Relaxed surfaces of Mn3Pd6Pb (P4/mmm)

Miller indices refer to the conventional cell with roughly a = 4.0 Å, c = 19.1 Å. A slab's termination, or an adsorbate's site, needn't be the most stable one. Unless it was free, the lattice is the bulk crystal's, which may come from another functional.

A (001) slab (6 Mn, 2 Pb and 12 Pd atoms, net moment 0.3 μB), relaxed in RPBE with the first 12 atoms held:
20
Lattice="4.0904 0 0 0 4.0904 0 0 0 31.7475" pbc="T T F"
Pd 2.045 0 10.832
Pd 0 2.045 10.832
Mn 0 0 12.66
Mn 2.045 2.045 12.66
Pd 2.045 0 14.487
Pd 0 2.045 14.487
Mn 0 0 16.335
Mn 2.045 2.045 16.352
Pd 2.045 0 18.109
Pd 0 2.045 18.109
Pb 0 0 20.295
Pd 2.045 2.045 20.314
Pd 2.045 0 7.249
Pd 0 2.045 7.249
Mn 0 0 8.94
Mn 2.045 2.045 8.94
Pd 2.045 0 22.421
Pd 0 2.045 22.421
Pd 2.045 2.045 24.384
Pb 0 0 24.626

A (001) slab with H added as an adsorbate (1 H, 12 Mn, 4 Pb and 24 Pd atoms, net moment 0.4 μB), relaxed in RPBE with the first 32 atoms held:
41
Lattice="4.0904 4.0904 0 -4.0904 4.0904 0 0 0 31.7475" pbc="T T F"
Pb 0 0 5.871
Pb 0 4.09 5.871
Pd -2.045 2.045 6.114
Pd 2.045 2.045 6.114
Pd 0 2.045 8.076
Pd -2.045 4.09 8.076
Pd 2.045 4.09 8.076
Pd 0 6.136 8.076
Pb 0 0 10.202
Pd -2.045 2.045 10.183
Pd 2.045 2.045 10.183
Pb 0 4.09 10.202
Pd 0 2.045 12.388
Pd -2.045 4.09 12.388
Pd 2.045 4.09 12.388
Pd 0 6.136 12.388
Mn -2.045 2.045 14.146
Mn 2.045 2.045 14.146
Mn 0 0 14.162
Mn 0 4.09 14.162
Pd 0 2.045 16.01
Pd -2.045 4.09 16.01
Pd 2.045 4.09 16.01
Pd 0 6.136 16.01
Mn 0 0 17.838
Mn -2.045 2.045 17.838
Mn 2.045 2.045 17.838
Mn 0 4.09 17.838
Pd 0 2.045 19.665
Pd -2.045 4.09 19.665
Pd 2.045 4.09 19.665
Pd 0 6.136 19.665
Mn -0.005 4.096 21.53
Mn -2.04 6.13 21.529
Mn -0.007 0.007 21.554
Mn -2.038 2.038 21.553
Pd -2.035 4.101 23.226
Pd -0.01 6.125 23.226
Pd 0.017 2.062 23.297
Pd 2.029 4.073 23.297
H -1.03 1.03 24.208

A (001) slab with H added as an adsorbate (1 H, 12 Mn, 4 Pb and 24 Pd atoms, net moment 0.5 μB), relaxed in RPBE with the first 32 atoms held:
41
Lattice="4.0904 4.0904 0 -4.0904 4.0904 0 0 0 31.7475" pbc="T T F"
Pb 0 0 5.871
Pb 0 4.09 5.871
Pd -2.045 2.045 6.114
Pd 2.045 2.045 6.114
Pd 0 2.045 8.076
Pd -2.045 4.09 8.076
Pd 2.045 4.09 8.076
Pd 0 6.136 8.076
Pb 0 0 10.202
Pd -2.045 2.045 10.183
Pd 2.045 2.045 10.183
Pb 0 4.09 10.202
Pd 0 2.045 12.388
Pd -2.045 4.09 12.388
Pd 2.045 4.09 12.388
Pd 0 6.136 12.388
Mn -2.045 2.045 14.146
Mn 2.045 2.045 14.146
Mn 0 0 14.162
Mn 0 4.09 14.162
Pd 0 2.045 16.01
Pd -2.045 4.09 16.01
Pd 2.045 4.09 16.01
Pd 0 6.136 16.01
Mn 0 0 17.838
Mn -2.045 2.045 17.838
Mn 2.045 2.045 17.838
Mn 0 4.09 17.838
Pd 0 2.045 19.665
Pd -2.045 4.09 19.665
Pd 2.045 4.09 19.665
Pd 0 6.136 19.665
Mn -2.046 2.046 21.529
Mn -4.089 4.089 21.551
Mn -0.001 4.091 21.551
Mn -2.044 6.135 21.555
Pd -0.007 2.044 23.262
Pd -2.044 4.082 23.27
Pd 2.046 4.097 23.262
Pd 0.009 6.135 23.27
H -2.072 2.072 23.566

A (001) slab with H added as an adsorbate (1 H, 12 Mn, 4 Pb and 24 Pd atoms, net moment 0.4 μB), relaxed in RPBE with the first 32 atoms held:
41
Lattice="4.0904 4.0904 0 -4.0904 4.0904 0 0 0 31.7475" pbc="T T F"
Pd 0 2.045 5.999
Pd -2.045 4.09 5.999
Pd 2.045 4.09 5.999
Pd 0 6.136 5.999
Mn 0 0 7.69
Mn -2.045 2.045 7.69
Mn 2.045 2.045 7.69
Mn 0 4.09 7.69
Pd 0 2.045 9.582
Pd -2.045 4.09 9.582
Pd 2.045 4.09 9.582
Pd 0 6.136 9.582
Mn 0 0 11.41
Mn -2.045 2.045 11.41
Mn 2.045 2.045 11.41
Mn 0 4.09 11.41
Pd 0 2.045 13.237
Pd -2.045 4.09 13.237
Pd 2.045 4.09 13.237
Pd 0 6.136 13.237
Mn 0 0 15.085
Mn -2.045 2.045 15.102
Mn 2.045 2.045 15.102
Mn 0 4.09 15.085
Pd 0 2.045 16.859
Pd -2.045 4.09 16.859
Pd 2.045 4.09 16.859
Pd 0 6.136 16.859
Pb 0 0 19.045
Pb 0 4.09 19.045
Pd -2.045 2.045 19.064
Pd 2.045 2.045 19.064
Pd 0.02 2.045 21.165
Pd -2.046 4.11 21.165
Pd 2.045 4.069 21.165
Pd -0.021 6.135 21.165
Pd 2.044 6.135 23.09
Pd 2.045 2.045 23.293
Pb -0.001 4.089 23.382
Pb 4.087 4.087 23.381
H 2.034 2.034 24.911

A (001) slab (12 Mn, 4 Pb and 24 Pd atoms, net moment 0.4 μB), relaxed in RPBE with the first 32 atoms held:
40
Lattice="4.0904 4.0904 0 -4.0904 4.0904 0 0 0 31.7475" pbc="T T F"
Pb 0 0 5.871
Pb 0 4.09 5.871
Pd -2.045 2.045 6.114
Pd 2.045 2.045 6.114
Pd 0 2.045 8.076
Pd -2.045 4.09 8.076
Pd 2.045 4.09 8.076
Pd 0 6.136 8.076
Pb 0 0 10.202
Pd -2.045 2.045 10.183
Pd 2.045 2.045 10.183
Pb 0 4.09 10.202
Pd 0 2.045 12.388
Pd -2.045 4.09 12.388
Pd 2.045 4.09 12.388
Pd 0 6.136 12.388
Mn -2.045 2.045 14.146
Mn 2.045 2.045 14.146
Mn 0 0 14.162
Mn 0 4.09 14.162
Pd 0 2.045 16.01
Pd -2.045 4.09 16.01
Pd 2.045 4.09 16.01
Pd 0 6.136 16.01
Mn 0 0 17.838
Mn -2.045 2.045 17.838
Mn 2.045 2.045 17.838
Mn 0 4.09 17.838
Pd 0 2.045 19.665
Pd -2.045 4.09 19.665
Pd 2.045 4.09 19.665
Pd 0 6.136 19.665
Mn -2.045 2.045 21.558
Mn -4.09 4.09 21.56
Mn 0 4.091 21.56
Mn -2.044 6.135 21.559
Pd 0 2.045 23.248
Pd 2.046 4.091 23.248
Pd -2.045 4.089 23.25
Pd 0.001 6.135 23.25
